Relaxed structures: Ag(111) on HfO2(001) (baddeleyite structure)

The metal film is strained to fit the substrate, and the learned potential PET-MAD placed it. DFT then relaxed the substrate's upper half and the film's two nearest planes, with the rest of the film rigid.

The substrate's slab alone (24 Hf and 48 O atoms), relaxed in r2SCAN+rVV10:
72
Lattice="0 5.1839 0 -15.2769 0 0 0 0 30.0597" pbc="T T F"
O -13.789 1.514 5.5
O -8.697 1.514 5.5
O -3.605 1.514 5.5
O -11.482 4.166 5.854
O -6.39 4.166 5.854
O -1.298 4.166 5.854
Hf -15.009 0.239 6.414
Hf -9.917 0.239 6.414
Hf -4.824 0.239 6.414
Hf -12.654 2.763 6.657
Hf -7.562 2.763 6.657
Hf -2.47 2.763 6.657
O -11.149 1.546 7.155
O -6.056 1.546 7.155
O -0.964 1.546 7.155
O -14.238 3.871 7.583
O -9.146 3.871 7.583
O -4.054 3.871 7.583
O -13.869 1.202 8.057
O -8.776 1.202 8.057
O -3.684 1.202 8.057
O -11.921 3.508 8.587
O -6.828 3.508 8.587
O -1.736 3.508 8.587
Hf -10.248 2.372 8.974
Hf -5.155 2.372 8.974
Hf -0.063 2.372 8.974
Hf -13.104 4.947 9.362
Hf -8.012 4.947 9.362
Hf -2.92 4.947 9.362
O -11.449 0.927 9.732
O -6.357 0.927 9.732
O -1.264 0.927 9.732
O -14.69 3.844 10.377
O -9.597 3.844 10.377
O -4.505 3.844 10.377
O -14.221 1.32 10.68
O -9.128 1.32 10.68
O -4.036 1.32 10.68
O -12.332 4.243 11.218
O -7.24 4.243 11.218
O -2.148 4.243 11.218
Hf -10.695 0.235 11.625
Hf -5.603 0.235 11.625
Hf -0.511 0.235 11.625
Hf -13.542 2.82 12.008
Hf -8.45 2.82 12.008
Hf -3.358 2.82 12.008
O -11.88 1.668 12.402
O -6.787 1.668 12.402
O -1.695 1.668 12.402
O -15.01 3.987 12.916
O -9.918 3.987 12.916
O -4.825 3.987 12.916
O -14.655 1.32 13.426
O -9.562 1.32 13.426
O -4.47 1.32 13.426
O -12.634 3.656 13.817
O -7.542 3.656 13.817
O -2.449 3.656 13.817
Hf -11.142 2.424 14.332
Hf -6.05 2.424 14.332
Hf -0.957 2.424 14.332
Hf -13.873 4.953 14.572
Hf -8.781 4.953 14.572
Hf -3.688 4.953 14.572
O -12.315 1.029 15.141
O -7.223 1.029 15.141
O -2.131 1.029 15.141
O -15.095 3.678 15.48
O -10.003 3.678 15.48
O -4.911 3.678 15.48

The strained film alone (40 Ag atoms), relaxed in r2SCAN+rVV10:
40
Lattice="0 5.1839 0 -15.2769 0 0 0 0 30.0597" pbc="T T F"
Ag -14.908 0.277 17.817
Ag -11.853 0.277 17.818
Ag -8.797 0.277 17.818
Ag -5.742 0.277 17.817
Ag -2.686 0.277 17.817
Ag -13.38 2.869 17.817
Ag -10.325 2.869 17.818
Ag -7.27 2.869 17.817
Ag -4.214 2.869 17.817
Ag -1.159 2.869 17.817
Ag -14.907 2.026 20.059
Ag -11.852 2.026 20.059
Ag -8.796 2.026 20.059
Ag -5.741 2.026 20.059
Ag -2.686 2.026 20.059
Ag -13.379 4.618 20.059
Ag -10.324 4.618 20.059
Ag -7.268 4.618 20.059
Ag -4.213 4.618 20.059
Ag -1.158 4.618 20.059
Ag -13.377 1.191 22.31
Ag -10.322 1.191 22.31
Ag -7.266 1.191 22.31
Ag -4.211 1.191 22.31
Ag -1.156 1.191 22.31
Ag -14.905 3.782 22.31
Ag -11.85 3.782 22.31
Ag -8.794 3.782 22.31
Ag -5.739 3.782 22.31
Ag -2.683 3.782 22.31
Ag -14.905 0.327 24.663
Ag -11.85 0.327 24.663
Ag -8.794 0.327 24.663
Ag -5.739 0.327 24.663
Ag -2.683 0.327 24.663
Ag -13.377 2.919 24.663
Ag -10.322 2.919 24.663
Ag -7.266 2.919 24.663
Ag -4.211 2.919 24.663
Ag -1.156 2.919 24.663
